Relaxed structures from a DFT study of these cases:
- HfCl4 adsorbed on a full inhibitor layer of 1,2,4-triazole (bound by triazole → C2H2N3* + ½ H2; 5.4 per nm²) on bare Cu(111)
- the reaction HfCl4 → HfCl3* + Cl* at a full inhibitor layer of 1,2,4-triazole (bound by triazole → C2H2N3* + ½ H2; 5.4 per nm²) on bare Cu(111)
- the reaction [C2H2N3]* + HfCl4 → Cl* + [C2H2N3]HfCl3* at a full inhibitor layer of 1,2,4-triazole (bound by triazole → C2H2N3* + ½ H2; 5.4 per nm²) on bare Cu(111)
- HfCl4 adsorbed on a full inhibitor layer of 1,2,4-triazole (bound by triazole → C2H2N3* + ½ H2; 5.4 per nm²), less one molecule per cell, on bare Cu(111)
- the reaction HfCl4 → HfCl3* + Cl* at a full inhibitor layer of 1,2,4-triazole (bound by triazole → C2H2N3* + ½ H2; 5.4 per nm²), less one molecule per cell, on bare Cu(111)

They can include metastable forms and reference structures, such as a clean host or a free molecule. Learned potentials proposed many of the starting structures, and made any amorphous part.

A slab (C16Cl4Cu108H16HfN24), relaxed in r2SCAN+rVV10 with the first 54 atoms held:
169
Lattice="13.0813 0 0 -6.5407 11.3288 0 0 0 27.5" pbc="T T F"
Cu 2.907 0 6
Cu 7.267 0 6
Cu 11.628 0 6
Cu 0.727 1.259 6
Cu 5.087 1.259 6
Cu 9.448 1.259 6
Cu -1.454 2.518 6
Cu 2.907 2.518 6
Cu 7.267 2.518 6
Cu 0.727 3.776 6
Cu 5.087 3.776 6
Cu 9.448 3.776 6
Cu -1.454 5.035 6
Cu 2.907 5.035 6
Cu 7.267 5.035 6
Cu -3.634 6.294 6
Cu 0.727 6.294 6
Cu 5.087 6.294 6
Cu -1.454 7.553 6
Cu 2.907 7.553 6
Cu 7.267 7.553 6
Cu -3.634 8.811 6
Cu 0.727 8.811 6
Cu 5.087 8.811 6
Cu -5.814 10.07 6
Cu -1.453 10.07 6
Cu 2.907 10.07 6
Cu 1.454 0 8.055
Cu 5.814 0 8.055
Cu 10.174 0 8.055
Cu -0.727 1.259 8.055
Cu 3.634 1.259 8.055
Cu 7.994 1.259 8.055
Cu 1.454 2.518 8.055
Cu 5.814 2.518 8.055
Cu 10.174 2.518 8.055
Cu -0.727 3.776 8.055
Cu 3.634 3.776 8.055
Cu 7.994 3.776 8.055
Cu -2.907 5.035 8.055
Cu 1.454 5.035 8.055
Cu 5.814 5.035 8.055
Cu -0.727 6.294 8.055
Cu 3.634 6.294 8.055
Cu 7.994 6.294 8.055
Cu -2.907 7.553 8.055
Cu 1.454 7.553 8.055
Cu 5.814 7.553 8.055
Cu -5.087 8.811 8.055
Cu -0.727 8.811 8.055
Cu 3.634 8.811 8.055
Cu -2.907 10.07 8.055
Cu 1.454 10.07 8.055
Cu 5.814 10.07 8.055
Cu 6.52 1.246 10.045
Cu 10.882 1.252 10.104
Cu 4.32 2.532 10.095
Cu 8.712 2.49 10.138
Cu 2.146 3.74 10.121
Cu 6.526 3.726 10.122
Cu 10.875 3.762 10.147
Cu -0.024 4.987 10.097
Cu 4.387 5.026 10.128
Cu 8.723 5.015 10.09
Cu -2.195 6.263 10.114
Cu 2.189 6.272 10.059
Cu 6.517 6.268 10.087
Cu -0.01 7.547 10.08
Cu 8.723 7.527 10.096
Cu -2.204 8.793 10.065
Cu 2.169 8.771 10.102
Cu 6.522 8.808 10.095
Cu -0.007 10.045 10.111
Cu 4.361 10.047 10.078
Cu -4.373 10.056 10.121
Cu -6.521 11.31 10.116
Cu -2.224 11.294 10.094
Cu 2.164 11.325 10.08
Cu 2.156 1.249 10.181
Cu -0.012 2.493 10.162
Cu 4.354 7.523 10.152
Cu 5.038 1.235 12.003
Cu 2.925 5.03 12.042
Cu 0.74 6.29 12.006
Cu 7.25 7.504 12.04
Cu 2.898 10.063 12.033
Cu 11.556 2.549 12.145
Cu 7.25 4.996 12.06
Cu -1.419 7.535 12.058
Cu -3.639 8.777 12.115
Cu 5.036 8.865 12.14
Cu -1.478 10.065 12.118
Cu 0.648 11.319 12.076
Cu 5.098 11.293 12.065
Cu 2.937 0.021 12.211
Cu 0.699 1.203 12.247
Cu 9.507 1.173 12.189
Cu 2.879 2.509 12.215
Cu 7.194 2.451 12.153
Cu 9.362 3.715 12.18
Cu 0.768 3.782 12.216
Cu 5.118 3.784 12.197
Cu -1.49 5.065 12.169
Cu 9.406 6.316 12.175
Cu 2.902 7.478 12.168
Cu 0.727 8.863 12.193
Cu 7.261 9.978 12.172
Cu 5.133 6.262 12.291
N 7.397 1.213 13.805
N 8.741 0.985 14.044
N 11.835 2.062 14.006
N 8.885 4.367 13.999
N -0.811 5.099 14.04
N 9.089 5.728 14.046
N 5.104 8.405 14.017
Cl -1.996 8.567 13.984
N -5.042 9.948 13.994
N -0.167 1.215 14.075
N 3.469 2.761 14.093
N 4.672 3.43 14.085
N 0.37 4.392 14.118
N 2.25 7.618 14.053
N 1.304 8.618 14.149
N -4.034 10.879 14.091
N 5.381 7.068 14.172
C 6.762 0.841 14.933
H 5.691 0.916 15.036
C 8.471 4.026 15.225
C -1.023 5.615 15.235
C 2.303 7.027 15.224
C 4.933 8.898 15.24
C -5.077 9.33 15.177
C 8.799 0.498 15.28
C 11.447 2.272 15.259
C 8.792 6.093 15.294
C -3.542 10.738 15.322
C -0.005 0.964 15.381
C 3.226 2.484 15.373
C 5.055 3.496 15.36
C 0.788 4.52 15.363
C 0.86 8.591 15.39
H 7.301 8.55 15.407
H 4.724 9.942 15.417
H 10.624 2.92 15.511
H 8.231 3.012 15.502
H -1.865 6.235 15.484
H 2.951 6.198 15.452
C 5.387 6.872 15.497
H 8.903 7.107 15.644
H 2.338 1.963 15.691
H 5.992 3.935 15.664
H -2.723 11.326 15.701
H 9.727 0.242 15.767
H 0.75 0.306 15.774
H 1.691 4.083 15.751
H 0.127 9.271 15.79
N 7.592 0.404 15.872
H 5.607 5.921 15.951
N -4.17 9.798 16.038
N -0.893 1.603 16.15
N 8.406 5.065 16.062
N -0.044 5.286 16.103
N 1.447 7.601 16.104
N 4.182 2.926 16.2
N 5.103 7.978 16.197
Hf 0.58 6.624 17.881
Cl -1.695 6.776 18.312
Cl 1.843 4.863 18.672
Cl 1.313 8.44 19.131

A slab (C16Cl4Cu108H16HfN24), relaxed in r2SCAN+rVV10 with the first 54 atoms held:
169
Lattice="13.0813 0 0 -6.5407 11.3288 0 0 0 27.5" pbc="T T F"
Cu 2.907 0 6
Cu 7.267 0 6
Cu 11.628 0 6
Cu 0.727 1.259 6
Cu 5.087 1.259 6
Cu 9.448 1.259 6
Cu -1.454 2.518 6
Cu 2.907 2.518 6
Cu 7.267 2.518 6
Cu 0.727 3.776 6
Cu 5.087 3.776 6
Cu 9.448 3.776 6
Cu -1.454 5.035 6
Cu 2.907 5.035 6
Cu 7.267 5.035 6
Cu -3.634 6.294 6
Cu 0.727 6.294 6
Cu 5.087 6.294 6
Cu -1.454 7.553 6
Cu 2.907 7.553 6
Cu 7.267 7.553 6
Cu -3.634 8.811 6
Cu 0.727 8.811 6
Cu 5.087 8.811 6
Cu -5.814 10.07 6
Cu -1.453 10.07 6
Cu 2.907 10.07 6
Cu 1.454 0 8.055
Cu 5.814 0 8.055
Cu 10.174 0 8.055
Cu -0.727 1.259 8.055
Cu 3.634 1.259 8.055
Cu 7.994 1.259 8.055
Cu 1.454 2.518 8.055
Cu 5.814 2.518 8.055
Cu 10.174 2.518 8.055
Cu -0.727 3.776 8.055
Cu 3.634 3.776 8.055
Cu 7.994 3.776 8.055
Cu -2.907 5.035 8.055
Cu 1.454 5.035 8.055
Cu 5.814 5.035 8.055
Cu -0.727 6.294 8.055
Cu 3.634 6.294 8.055
Cu 7.994 6.294 8.055
Cu -2.907 7.553 8.055
Cu 1.454 7.553 8.055
Cu 5.814 7.553 8.055
Cu -5.087 8.811 8.055
Cu -0.727 8.811 8.055
Cu 3.634 8.811 8.055
Cu -2.907 10.07 8.055
Cu 1.454 10.07 8.055
Cu 5.814 10.07 8.055
Cu -4.378 10.056 10.037
Cu 13.057 0.017 10.086
Cu 6.541 1.259 10.086
Cu 10.896 1.282 10.095
Cu 4.331 2.514 10.111
Cu 2.165 3.732 10.111
Cu -0.023 4.995 10.108
Cu 4.387 5.008 10.119
Cu 8.729 5.013 10.105
Cu -2.193 6.261 10.096
Cu 2.189 6.28 10.097
Cu 6.537 6.251 10.071
Cu 0.003 7.513 10.068
Cu 8.709 7.537 10.104
Cu -2.192 8.808 10.102
Cu 2.186 8.776 10.117
Cu 6.509 8.765 10.064
Cu -0.023 10.029 10.112
Cu 4.36 10.05 10.087
Cu -2.194 11.292 10.096
Cu 2.176 11.32 10.06
Cu 2.157 1.235 10.162
Cu -0.003 2.509 10.173
Cu 8.697 2.528 10.207
Cu 6.513 3.71 10.167
Cu 10.872 3.778 10.199
Cu 4.346 7.525 10.165
Cu 5.078 1.207 12.031
Cu -1.467 7.577 12.036
Cu 7.226 10.028 11.974
Cu 0.707 11.304 12.041
Cu 11.642 0.02 12.09
Cu 9.442 1.242 12.108
Cu 2.964 5.007 12.05
Cu 7.278 4.957 12.057
Cu -3.646 6.346 12.12
Cu 0.768 6.27 12.069
Cu 7.248 7.495 12.092
Cu -3.688 8.794 12.087
Cu 0.684 8.769 12.095
Cu 5.061 8.882 12.139
Cu 2.844 10.041 12.064
Cu -3.658 11.256 12.111
Cu 2.896 2.415 12.204
Cu 11.585 2.59 12.191
Cu 0.79 3.763 12.178
Cu -1.485 5.113 12.215
Cu 5.139 6.215 12.183
Cu 0.73 1.161 12.261
Cu 5.123 3.748 12.256
Cu 2.968 7.485 12.276
Cu -1.409 10.074 12.275
Cu 7.249 2.419 12.379
Cu 9.385 3.765 12.36
N -3.58 9.849 13.757
N 0.686 4.86 13.854
N 5.95 7.039 13.851
Cl 3.74 10.984 13.935
N -0.929 2.329 14.038
N -0.582 5.41 13.992
N 9.328 5.989 14.013
N 5.506 8.341 13.982
N 1.065 8.389 13.953
N 0.012 1.332 14.124
N 3.446 2.628 14.082
N 4.508 3.504 14.135
N 2.319 7.888 14.215
N 9.127 4.653 14.264
N -2.311 10.033 14.266
N 7.33 1.802 14.357
H 5.361 1.013 14.736
H -5.488 9.839 14.67
H 9.413 2.008 14.831
C -4.423 9.961 14.797
C 6.395 1.086 15.031
C 1.303 5.078 15.026
C 0.696 9.083 15.011
C 8.451 1.597 15.078
C 6.36 6.68 15.08
H -0.251 9.578 15.068
H 2.317 4.765 15.216
C -0.605 5.914 15.229
C -3.758 6.606 15.195
C -1.307 2.587 15.29
H 6.789 5.713 15.277
H -3.628 7.671 15.303
C 5.685 8.652 15.262
C 0.094 1.046 15.433
C 3.182 2.3 15.351
C 4.789 3.637 15.435
C 2.614 8.312 15.437
H 11.082 3.374 15.534
H 2.392 1.626 15.629
C 9.013 4.582 15.603
H -1.463 6.413 15.646
C -2.506 10.246 15.57
H 5.414 9.612 15.676
H 0.75 0.3 15.848
H 5.587 4.255 15.809
N 0.538 5.723 15.901
N -3.801 10.207 15.938
N 6.209 7.644 15.98
H 3.51 8.055 15.974
N 1.638 9.088 15.961
N 6.901 0.486 16.089
N 8.235 0.815 16.115
H 8.834 3.668 16.144
N -0.703 1.805 16.187
N 3.992 2.909 16.222
N 9.139 5.763 16.213
H -1.711 10.426 16.279
Hf 1.483 10.642 17.731
Cl 3.617 9.844 18.236
Cl -0.292 9.285 18.418
Cl 7.847 1.007 19.319

A slab (C14Cl4Cu108H14HfN21), relaxed in r2SCAN+rVV10 with the first 54 atoms held:
162
Lattice="13.0813 0 0 -6.5407 11.3288 0 0 0 27.5" pbc="T T F"
Cu 2.907 0 6
Cu 7.267 0 6
Cu 11.628 0 6
Cu 0.727 1.259 6
Cu 5.087 1.259 6
Cu 9.448 1.259 6
Cu -1.454 2.518 6
Cu 2.907 2.518 6
Cu 7.267 2.518 6
Cu 0.727 3.776 6
Cu 5.087 3.776 6
Cu 9.448 3.776 6
Cu -1.454 5.035 6
Cu 2.907 5.035 6
Cu 7.267 5.035 6
Cu -3.634 6.294 6
Cu 0.727 6.294 6
Cu 5.087 6.294 6
Cu -1.454 7.553 6
Cu 2.907 7.553 6
Cu 7.267 7.553 6
Cu -3.634 8.811 6
Cu 0.727 8.811 6
Cu 5.087 8.811 6
Cu -5.814 10.07 6
Cu -1.453 10.07 6
Cu 2.907 10.07 6
Cu 1.454 0 8.055
Cu 5.814 0 8.055
Cu 10.174 0 8.055
Cu -0.727 1.259 8.055
Cu 3.634 1.259 8.055
Cu 7.994 1.259 8.055
Cu 1.454 2.518 8.055
Cu 5.814 2.518 8.055
Cu 10.174 2.518 8.055
Cu -0.727 3.776 8.055
Cu 3.634 3.776 8.055
Cu 7.994 3.776 8.055
Cu -2.907 5.035 8.055
Cu 1.454 5.035 8.055
Cu 5.814 5.035 8.055
Cu -0.727 6.294 8.055
Cu 3.634 6.294 8.055
Cu 7.994 6.294 8.055
Cu -2.907 7.553 8.055
Cu 1.454 7.553 8.055
Cu 5.814 7.553 8.055
Cu -5.087 8.811 8.055
Cu -0.727 8.811 8.055
Cu 3.634 8.811 8.055
Cu -2.907 10.07 8.055
Cu 1.454 10.07 8.055
Cu 5.814 10.07 8.055
Cu 6.554 1.245 10.111
Cu 10.885 1.235 10.077
Cu 2.165 1.251 10.113
Cu 0.015 2.493 10.146
Cu 4.338 2.515 10.091
Cu 8.695 2.531 10.126
Cu 6.526 3.743 10.11
Cu 10.879 3.747 10.091
Cu 0.007 4.99 10.074
Cu 4.351 5.028 10.065
Cu 8.739 5.027 10.109
Cu -2.203 6.279 10.077
Cu 2.207 6.262 10.13
Cu 6.549 6.3 10.062
Cu -0.001 7.542 10.078
Cu 4.326 7.571 10.125
Cu -2.205 8.815 10.121
Cu 2.149 8.768 10.11
Cu 6.522 8.789 10.14
Cu -4.385 10.03 10.095
Cu 4.368 10.054 10.121
Cu -2.175 11.303 10.071
Cu 2.156 11.308 10.064
Cu 6.515 11.318 10.109
Cu 2.173 3.755 10.18
Cu 8.718 7.54 10.174
Cu -0.01 10.048 10.158
Cu 5.078 1.248 12.04
Cu -1.425 5.007 12.042
Cu 7.267 5.039 12.04
Cu 0.713 6.219 12.042
Cu 5.102 6.306 12.022
Cu -1.448 7.506 12.045
Cu 2.859 10.035 12.041
Cu -3.625 11.279 12.037
Cu 9.402 1.245 12.051
Cu 11.606 2.496 12.082
Cu 5.109 3.829 12.098
Cu 7.243 10.073 12.113
Cu 11.479 0.01 12.159
Cu 0.75 1.205 12.19
Cu 2.888 2.385 12.2
Cu 7.212 2.572 12.229
Cu 9.447 3.722 12.205
Cu 2.946 5.015 12.205
Cu -3.608 6.292 12.191
Cu 2.899 7.511 12.234
Cu 7.276 7.501 12.192
Cu -3.673 8.792 12.232
Cu 0.674 8.774 12.193
Cu 5.021 8.837 12.226
Cu -1.441 10.088 12.183
Cu 0.748 11.285 12.16
Cu 0.7 3.754 12.276
N 3.996 4.143 13.821
N 0.299 0.431 13.972
N 12.002 0.353 14.006
N 7.567 0.551 13.998
N 3.518 2.859 14.019
N 7.298 1.899 14.096
N 9.679 4.345 14.09
N 9.635 5.727 14.102
N 2.127 7.529 14.101
N 6.673 7.621 14.057
N 0.994 8.325 14.128
N 5.529 8.387 14.083
N -3.231 9.319 14.102
N -2.043 10.019 14.052
Cl 0.493 3.746 14.725
C 4.632 4.466 14.972
C 1.942 6.596 15.022
C 10.484 3.99 15.077
H 5.104 5.427 15.122
C -2.662 6.105 15.101
C 0.214 7.809 15.072
C 7.992 0.177 15.207
C 3.893 2.528 15.25
C 11.674 0.306 15.296
C 0.682 0.424 15.257
H 10.723 2.968 15.328
H 2.653 5.824 15.254
C 6.845 7.186 15.308
C 5.109 8.356 15.35
C -1.875 10.535 15.272
C 7.569 2.224 15.362
H -2.527 7.134 15.389
H -0.727 8.246 15.36
C -3.68 9.471 15.351
H 1.725 10.485 15.428
H -1.021 11.138 15.538
H 10.65 0.259 15.638
H 1.714 0.493 15.558
H 7.667 6.548 15.59
N 0.756 6.723 15.647
H 3.654 1.579 15.704
N -2.101 5.06 15.729
H 4.221 8.872 15.68
H -4.613 9.048 15.693
H 7.431 3.22 15.75
N 4.585 3.498 15.872
N 12.741 0.335 16.104
N 8.002 1.184 16.087
N 5.897 7.624 16.144
N -2.865 10.211 16.113
Hf -0.137 4.997 16.971
Cl 2.042 4.779 17.805
Cl -1.058 3.091 17.954
Cl -1.068 6.752 18.206

A slab (C14Cl4Cu108H14HfN21), relaxed in r2SCAN+rVV10 with the first 54 atoms held:
162
Lattice="13.0813 0 0 -6.5407 11.3288 0 0 0 27.5" pbc="T T F"
Cu 2.907 0 6
Cu 7.267 0 6
Cu 11.628 0 6
Cu 0.727 1.259 6
Cu 5.087 1.259 6
Cu 9.448 1.259 6
Cu -1.454 2.518 6
Cu 2.907 2.518 6
Cu 7.267 2.518 6
Cu 0.727 3.776 6
Cu 5.087 3.776 6
Cu 9.448 3.776 6
Cu -1.454 5.035 6
Cu 2.907 5.035 6
Cu 7.267 5.035 6
Cu -3.634 6.294 6
Cu 0.727 6.294 6
Cu 5.087 6.294 6
Cu -1.454 7.553 6
Cu 2.907 7.553 6
Cu 7.267 7.553 6
Cu -3.634 8.811 6
Cu 0.727 8.811 6
Cu 5.087 8.811 6
Cu -5.814 10.07 6
Cu -1.453 10.07 6
Cu 2.907 10.07 6
Cu 1.454 0 8.055
Cu 5.814 0 8.055
Cu 10.174 0 8.055
Cu -0.727 1.259 8.055
Cu 3.634 1.259 8.055
Cu 7.994 1.259 8.055
Cu 1.454 2.518 8.055
Cu 5.814 2.518 8.055
Cu 10.174 2.518 8.055
Cu -0.727 3.776 8.055
Cu 3.634 3.776 8.055
Cu 7.994 3.776 8.055
Cu -2.907 5.035 8.055
Cu 1.454 5.035 8.055
Cu 5.814 5.035 8.055
Cu -0.727 6.294 8.055
Cu 3.634 6.294 8.055
Cu 7.994 6.294 8.055
Cu -2.907 7.553 8.055
Cu 1.454 7.553 8.055
Cu 5.814 7.553 8.055
Cu -5.087 8.811 8.055
Cu -0.727 8.811 8.055
Cu 3.634 8.811 8.055
Cu -2.907 10.07 8.055
Cu 1.454 10.07 8.055
Cu 5.814 10.07 8.055
Cu 2.17 1.245 10.096
Cu 10.876 1.231 10.073
Cu 0.014 2.487 10.132
Cu 4.36 2.514 10.112
Cu 8.686 2.529 10.111
Cu 2.175 3.734 10.132
Cu 6.529 3.747 10.118
Cu 10.881 3.748 10.067
Cu 0.014 4.981 10.07
Cu 4.371 5.028 10.072
Cu 8.742 5.029 10.111
Cu -2.203 6.28 10.079
Cu 2.19 6.284 10.067
Cu 6.548 6.303 10.059
Cu -0.005 7.55 10.079
Cu 4.341 7.574 10.113
Cu -2.202 8.817 10.109
Cu 2.148 8.775 10.109
Cu -4.386 10.03 10.103
Cu 4.365 10.052 10.12
Cu -2.159 11.315 10.103
Cu 2.143 11.312 10.06
Cu 6.518 11.313 10.113
Cu 6.524 1.25 10.166
Cu 8.723 7.531 10.17
Cu 6.532 8.806 10.164
Cu -0.008 10.042 10.17
Cu 9.39 1.247 12.043
Cu -1.408 4.999 12.024
Cu 7.292 5.052 12.038
Cu 0.704 6.219 12.024
Cu 5.096 6.319 12.044
Cu -1.446 7.503 12.044
Cu 2.848 10.038 12.039
Cu -3.635 11.298 12.026
Cu 11.463 0.035 12.146
Cu 11.62 2.498 12.051
Cu 5.107 3.916 12.144
Cu 2.898 5.017 12.053
Cu 0.747 1.23 12.183
Cu 5.034 1.265 12.187
Cu 2.894 2.469 12.183
Cu 7.233 2.58 12.236
Cu 9.46 3.722 12.164
Cu -3.593 6.279 12.241
Cu 2.918 7.5 12.167
Cu 7.289 7.507 12.168
Cu 0.688 8.75 12.238
Cu -3.669 8.786 12.197
Cu 5.022 8.856 12.236
Cu -5.825 10.1 12.185
Cu -1.443 10.071 12.195
Cu 0.725 11.271 12.167
Cu 0.728 3.741 12.29
N 4.177 2.17 13.891
N -6.174 11.307 13.882
N 12.076 0.152 13.988
N 7.624 0.516 13.992
N 4.708 3.447 13.987
N 9.88 4.259 14.025
N 2.246 7.409 14.031
N 6.614 7.487 13.997
N 7.474 1.882 14.089
N 5.507 8.3 14.088
N -3.173 9.124 14.077
N -1.977 9.81 14.076
N 9.784 5.63 14.178
N 1.097 8.166 14.171
Cl 0.913 3.425 14.69
C 10.808 3.845 14.874
C 2.142 6.399 14.882
H 11.104 2.814 14.992
H 2.893 5.636 15.01
C -2.426 5.938 15.131
C 0.391 7.56 15.118
C 8.101 0.115 15.173
C 4.032 1.766 15.168
C 6.724 6.884 15.182
C -5.742 11.232 15.156
C 11.81 0.164 15.288
C 7.857 2.188 15.33
C 4.834 3.693 15.285
C 5.051 8.132 15.331
H 3.629 0.804 15.429
H 7.517 6.181 15.394
C -3.506 8.983 15.36
C -1.686 10.027 15.359
H 1.773 10.405 15.38
H -4.704 11.105 15.408
H -2.307 6.93 15.531
H -0.535 7.945 15.506
N -1.754 4.864 15.583
N 0.993 6.45 15.58
H 10.812 0.301 15.683
H 7.838 3.197 15.712
H 5.213 4.63 15.672
H -4.413 8.491 15.677
H 4.186 8.654 15.708
H -0.803 10.561 15.675
N 12.906 0.001 16.047
N 8.256 1.123 16.037
N 5.775 7.26 16.044
N 4.433 2.667 16.052
N -2.607 9.525 16.193
Hf 0.164 4.717 16.903
Cl -0.805 2.786 17.79
Cl 2.32 4.594 17.791
Cl -0.822 6.422 18.165

A slab (C14Cu108H14N21), relaxed in r2SCAN+rVV10 with the first 54 atoms held:
157
Lattice="13.0813 0 0 -6.5407 11.3288 0 0 0 25" pbc="T T F"
Cu 2.907 0 6
Cu 7.267 0 6
Cu 11.628 0 6
Cu 0.727 1.259 6
Cu 5.087 1.259 6
Cu 9.448 1.259 6
Cu -1.454 2.518 6
Cu 2.907 2.518 6
Cu 7.267 2.518 6
Cu 0.727 3.776 6
Cu 5.087 3.776 6
Cu 9.448 3.776 6
Cu -1.454 5.035 6
Cu 2.907 5.035 6
Cu 7.267 5.035 6
Cu -3.634 6.294 6
Cu 0.727 6.294 6
Cu 5.087 6.294 6
Cu -1.454 7.553 6
Cu 2.907 7.553 6
Cu 7.267 7.553 6
Cu -3.634 8.811 6
Cu 0.727 8.811 6
Cu 5.087 8.811 6
Cu -5.814 10.07 6
Cu -1.453 10.07 6
Cu 2.907 10.07 6
Cu 1.454 0 8.056
Cu 5.814 0 8.056
Cu 10.174 0 8.056
Cu -0.727 1.259 8.056
Cu 3.634 1.259 8.056
Cu 7.994 1.259 8.056
Cu 1.454 2.518 8.056
Cu 5.814 2.518 8.056
Cu 10.174 2.518 8.056
Cu -0.727 3.776 8.056
Cu 3.634 3.776 8.056
Cu 7.994 3.776 8.056
Cu -2.907 5.035 8.056
Cu 1.454 5.035 8.056
Cu 5.814 5.035 8.056
Cu -0.727 6.294 8.056
Cu 3.634 6.294 8.056
Cu 7.994 6.294 8.056
Cu -2.907 7.553 8.056
Cu 1.454 7.553 8.056
Cu 5.814 7.553 8.056
Cu -5.087 8.811 8.056
Cu -0.727 8.811 8.056
Cu 3.634 8.811 8.056
Cu -2.907 10.07 8.056
Cu 1.454 10.07 8.056
Cu 5.814 10.07 8.056
Cu 2.167 1.248 10.101
Cu 10.873 1.235 10.073
Cu -0.001 2.472 10.098
Cu 4.363 2.511 10.119
Cu 8.689 2.53 10.119
Cu 2.194 3.739 10.098
Cu 6.535 3.749 10.115
Cu 10.886 3.752 10.077
Cu -0.003 5.012 10.073
Cu 4.369 5.032 10.073
Cu 8.749 5.028 10.114
Cu -2.198 6.275 10.089
Cu 2.184 6.281 10.077
Cu 6.552 6.302 10.064
Cu -0.004 7.542 10.089
Cu 4.338 7.573 10.12
Cu -2.203 8.817 10.114
Cu 2.144 8.768 10.114
Cu -4.39 10.034 10.107
Cu 4.359 10.048 10.115
Cu -2.162 11.319 10.107
Cu 2.141 11.307 10.064
Cu 6.518 11.309 10.12
Cu 6.522 1.249 10.171
Cu 8.725 7.531 10.172
Cu 6.532 8.806 10.171
Cu -0.01 10.038 10.172
Cu 9.392 1.235 12.043
Cu 7.31 5.047 12.043
Cu 5.103 6.31 12.043
Cu -1.453 7.513 12.048
Cu 2.842 10.017 12.044
Cu -3.647 11.316 12.032
Cu 11.458 0.018 12.125
Cu 11.639 2.492 12.066
Cu 0.731 3.733 12.111
Cu 5.12 3.911 12.127
Cu -1.401 4.988 12.082
Cu 2.892 4.995 12.066
Cu 0.71 6.207 12.083
Cu 0.739 1.254 12.203
Cu 5.02 1.277 12.203
Cu 2.876 2.486 12.2
Cu 7.239 2.573 12.237
Cu 9.478 3.7 12.181
Cu -3.583 6.298 12.232
Cu 2.927 7.472 12.181
Cu 7.289 7.503 12.173
Cu 0.666 8.748 12.232
Cu -3.683 8.805 12.196
Cu 5.022 8.846 12.235
Cu -5.832 10.12 12.202
Cu -1.453 10.085 12.196
Cu 0.727 11.265 12.17
N 0.32 0.044 13.929
N 4.159 2.227 13.935
N 12.023 0.166 13.97
N 7.603 0.509 14.001
N 4.724 3.488 13.973
N 9.963 4.282 13.994
N 2.175 7.323 13.992
N 6.628 7.506 14.009
N 7.434 1.872 14.094
N -3.176 5.659 14.074
N 1.003 8.051 14.071
N 5.529 8.331 14.092
N -3.227 9.209 14.069
N -2.024 9.883 14.071
C 10.512 3.874 15.144
C 2.247 6.628 15.134
C 0.702 0.1 15.221
C 8.008 0.107 15.208
C 3.923 1.924 15.227
C 6.764 6.955 15.217
C 11.7 0.28 15.252
C 4.782 3.831 15.253
C -2.66 5.96 15.272
C 0.475 7.731 15.259
C 5.099 8.22 15.35
C -3.615 9.163 15.344
C -1.786 10.188 15.347
C 7.737 2.179 15.356
H 10.683 2.832 15.368
H 3.069 5.964 15.357
H 7.559 6.26 15.446
H 1.673 10.398 15.428
H 1.731 0.023 15.526
H 3.49 0.989 15.536
H 10.679 0.393 15.591
H 5.182 4.777 15.589
H -2.578 6.972 15.634
H -0.45 8.153 15.617
H 7.693 3.187 15.737
H -4.539 8.701 15.656
H 4.243 8.759 15.722
H -0.912 10.736 15.662
N -2.284 4.883 15.969
N 1.221 6.865 15.951
N 12.768 0.241 16.064
N 8.1 1.113 16.083
N 4.294 2.882 16.067
N 5.837 7.376 16.084
N -2.747 9.757 16.174
